Relaxed structures from a DFT study of the reaction O-MoCl4* + AlMe3 → O-MoMeCl3* + AlMe2Cl (ligand swap with a co-reactant; following O-H* + MoCl5 → O-MoCl4* + HCl; the grafted Mo is bonded to one O of the surface) on α-cristobalite SiO2(101) with 4.9 single silanols per nm²

They can include metastable forms and reference structures, such as a clean host or a free molecule. Learned potentials proposed many of the starting structures, and made any amorphous part.

A slab (CCl3H18MoO64Si32, net moment 1 μB), relaxed in r2SCAN+rVV10 with the first 40 atoms held:
119
Lattice="12.8567 0 0 -2.0524 12.6918 0 0 0 30" pbc="T T F"
H 7.08 2.814 6
H 3.353 5.987 6
H -0.375 9.16 6
H 8.755 12.333 6
H 1.73 0.184 6.474
H 10.859 3.357 6.474
H 7.132 6.53 6.474
H 3.405 9.703 6.474
O 5.86 1.102 7.332
O 2.133 4.275 7.332
O 11.262 7.448 7.332
O 7.535 10.621 7.332
Si 6.589 2.542 7.355
Si 2.862 5.715 7.355
Si -0.866 8.888 7.355
Si 8.264 12.061 7.355
Si 2.254 0.294 7.843
O 9.266 0.518 7.774
Si 11.383 3.467 7.843
O 5.539 3.691 7.774
Si 7.656 6.64 7.843
O 1.812 6.864 7.774
Si 3.929 9.813 7.843
O 10.942 10.037 7.774
O 0 2.816 7.898
O 9.129 5.989 7.898
O 5.402 9.162 7.898
O 1.675 12.335 7.898
Si 5.232 0.017 8.345
O 2.383 1.84 8.29
Si 1.505 3.19 8.345
O 11.512 5.013 8.29
Si 10.634 6.363 8.345
O 7.785 8.186 8.29
Si 6.907 9.536 8.345
O 4.058 11.358 8.29
O 7.806 2.577 8.414
O 4.078 5.75 8.414
O 0.351 8.923 8.414
O 9.48 12.096 8.414
Si 1.647 8.062 8.847
Si 10.778 11.241 8.845
Si 9.107 1.718 8.854
O 10.408 2.674 8.863
Si 5.378 4.893 8.856
O 6.68 5.847 8.863
O 2.949 9.021 8.868
O -0.769 12.188 8.866
O 5.249 0.634 9.841
O 1.539 3.834 9.82
O 10.65 7.006 9.824
O 6.951 10.16 9.83
O 8.931 1.136 10.35
O 1.423 7.474 10.335
O 10.557 10.679 10.34
O 5.186 4.335 10.359
O 0.153 2.116 11.231
Si 4.647 0.404 11.317
Si 0.896 3.554 11.267
O 9.266 5.318 11.269
Si 10.022 6.748 11.288
O 5.485 8.505 11.254
Si 6.309 9.9 11.282
O 1.811 11.667 11.317
O -0.148 4.73 11.623
O 5.301 11.116 11.618
O 3.622 1.589 11.692
O 8.997 7.937 11.656
Si 9.448 1.337 11.874
Si 5.705 4.526 11.885
Si 1.956 7.613 11.853
Si 11.074 10.851 11.858
O 3.435 7.003 12
O -0.309 10.181 11.988
O 10.926 0.718 12.078
O 7.174 3.893 12.066
O 9.559 2.898 12.257
O 5.816 6.084 12.302
O 2.079 9.186 12.259
Si 1.22 10.535 12.284
O -1.598 12.4 12.286
O 5.823 0.397 12.422
Si 12.466 1.089 12.368
O 2.069 3.592 12.375
Si 8.711 4.268 12.379
O 11.216 6.77 12.378
Si 4.951 7.443 12.361
O 7.456 9.886 12.414
O 8.416 0.549 12.838
Si 3.389 2.762 12.795
Si -0.359 5.867 12.761
O 0.941 6.834 12.835
Si 8.8 9.069 12.808
O 10.054 10.088 12.831
Si 5.104 12.231 12.771
O 4.675 3.735 12.85
O -0.208 1.787 13.828
O 1.361 11.138 13.831
O 8.827 4.908 13.862
O 5.114 8.064 13.85
H 4.997 9.01 13.994
O 3.011 2.145 14.243
H 9.71 5.07 14.215
O -0.706 5.169 14.186
O 4.9 11.406 14.155
H 0.647 1.677 14.264
H -0.397 4.267 14.326
O 8.704 8.438 14.288
H 8.003 7.805 14.465
H 3.679 1.727 14.804
H 4.425 11.845 14.874
Cl -0.725 9.693 15.51
Mo 0.929 11.267 15.57
Cl 4.73 0.128 16.071
Cl 1.548 0.033 16.552
H 1.745 8.921 16.593
C 1.993 9.958 16.809
H 3.062 10.154 16.776
H 1.609 10.222 17.804
